Relaxed crystal structures

WSCl4 (I4), relaxed in r2SCAN+rVV10:
{"group": "I4", "cell": {"a": 7.57, "c": 5.623}, "sites": [["W", "2a", 0, 0, 0], ["S", "2a", 0, 0, 0.3708], ["Cl", "8c", 0.0759, 0.717, 0.9009]]}

SiCl2 (Cmcm), relaxed in r2SCAN+rVV10:
{"group": "Cmcm", "cell": {"a": 12.84, "b": 6.77, "c": 3.954}, "sites": [["Si", "4c", 0, 0.0939, 0.25], ["Cl", "8g", 0.1313, 0.2658, 0.25]]}

GeSiCl4 (Amm2), relaxed in r2SCAN+rVV10:
{"group": "Amm2", "cell": {"a": 4.066, "b": 12.877, "c": 6.791}, "sites": [["Si", "2a", 0, 0, 0.095], ["Ge", "2b", 0.5, 0, 0.9086], ["Cl", "4d", 0, 0.131, 0.2627], ["Cl", "4e", 0.5, 0.1355, 0.7227]]}

BiSbCl4 (I4), relaxed in r2SCAN+rVV10:
{"group": "I4", "cell": {"a": 7.184, "c": 6.557}, "sites": [["Sb", "2a", 0, 0, 0], ["Bi", "2a", 0, 0, 0.5202], ["Cl", "8c", 0.1652, 0.6714, 0.9825]]}

PbTeCl4 (I4/m), relaxed in r2SCAN+rVV10:
{"group": "I4/m", "cell": {"a": 7.25, "c": 6.676}, "sites": [["Pb", "2a", 0, 0, 0], ["Te", "2b", 0, 0, 0.5], ["Cl", "8h", 0.1807, 0.3479, 0]]}

BiSbCl4 (P21), relaxed in r2SCAN+rVV10:
{"group": "P2_1", "cell": {"a": 7.588, "b": 6.66, "c": 6.993, "beta": 88.14}, "sites": [["Sb", "2a", 0.2794, 0, 0.1949], ["Bi", "2a", 0.7866, 0.9409, 0.7213], ["Cl", "2a", 0.4258, 1.0858, 0.8881], ["Cl", "2a", 0.5385, 1.0689, 0.3813], ["Cl", "2a", 0.0902, 0.8751, 0.567], ["Cl", "2a", 0.9032, 1.009, 0.048]]}

BiSbCl4 (P21), relaxed in r2SCAN+rVV10:
{"group": "P2_1", "cell": {"a": 6.774, "b": 6.66, "c": 7.768, "beta": 90.33}, "sites": [["Bi", "2a", 0.2401, 0, 0.3044], ["Sb", "2a", 0.229, 0.4412, 0.1946], ["Cl", "2a", 0.0942, 0.8791, 0.9372], ["Cl", "2a", 0.0986, 0.5527, 0.5682], ["Cl", "2a", 0.4069, 0.3644, 0.9326], ["Cl", "2a", 0.4138, 0.079, 0.5854]]}

BiSbCl4 (P1), relaxed in r2SCAN+rVV10:
{"group": "P1", "cell": {"a": 4.122, "b": 6.752, "c": 6.833, "alpha": 76.97, "beta": 103.52, "gamma": 106.75}, "sites": [["Sb", "1a", 0, 0, 0], ["Bi", "1a", 0.2305, 0.0156, 0.4631], ["Cl", "1a", 0.484, 0.2878, 0.9123], ["Cl", "1a", 0.252, 0.7114, 0.0167], ["Cl", "1a", 0.8337, 0.3017, 0.4123], ["Cl", "1a", 0.6037, 0.73, 0.5167]]}

SnGeCl4 (Amm2), relaxed in r2SCAN+rVV10:
{"group": "Amm2", "cell": {"a": 4.614, "b": 12.85, "c": 6.859}, "sites": [["Sn", "2a", 0, 0, 0.099], ["Ge", "2b", 0.5, 0, 0.9065], ["Cl", "4d", 0, 0.1455, 0.3016], ["Cl", "4e", 0.5, 0.1355, 0.7237]]}

BiSbCl4 (P1), relaxed in r2SCAN+rVV10:
{"group": "P1", "cell": {"a": 5.438, "b": 5.687, "c": 5.936, "alpha": 70.7, "beta": 78.17, "gamma": 77.57}, "sites": [["Sb", "1a", 0, 0, 0], ["Bi", "1a", 0.4483, 0.6176, 0.8425], ["Cl", "1a", 0.2899, 0.1196, 0.2], ["Cl", "1a", 0.6513, 0.5397, 0.2116], ["Cl", "1a", 0.7181, 0.9726, 0.6338], ["Cl", "1a", 0.084, 0.3685, 0.6591]]}

BiSbCl4 (P1), relaxed in r2SCAN+rVV10:
{"group": "P1", "cell": {"a": 5.82, "b": 7.178, "c": 8.651, "alpha": 85.24, "beta": 70.62, "gamma": 81.06}, "sites": [["Bi", "1a", 0, 0, 0], ["Bi", "1a", 0.1, 0.3778, 0.4593], ["Sb", "1a", 0.2089, 0.3655, 0.9299], ["Sb", "1a", 0.3211, 0.7528, 0.4068], ["Cl", "1a", 0.0104, 0.8768, 0.6534], ["Cl", "1a", 0.4171, 0.8207, 0.965], ["Cl", "1a", 0.4195, 0.2058, 0.5899], ["Cl", "1a", 0.4404, 0.2601, 0.1696], ["Cl", "1a", 0.5905, 0.6409, 0.5657], ["Cl", "1a", 0.8613, 0.4295, 0.8029], ["Cl", "1a", 0.9022, 0.5287, 0.1702], ["Cl", "1a", 0.91, 0.9966, 0.3051]]}
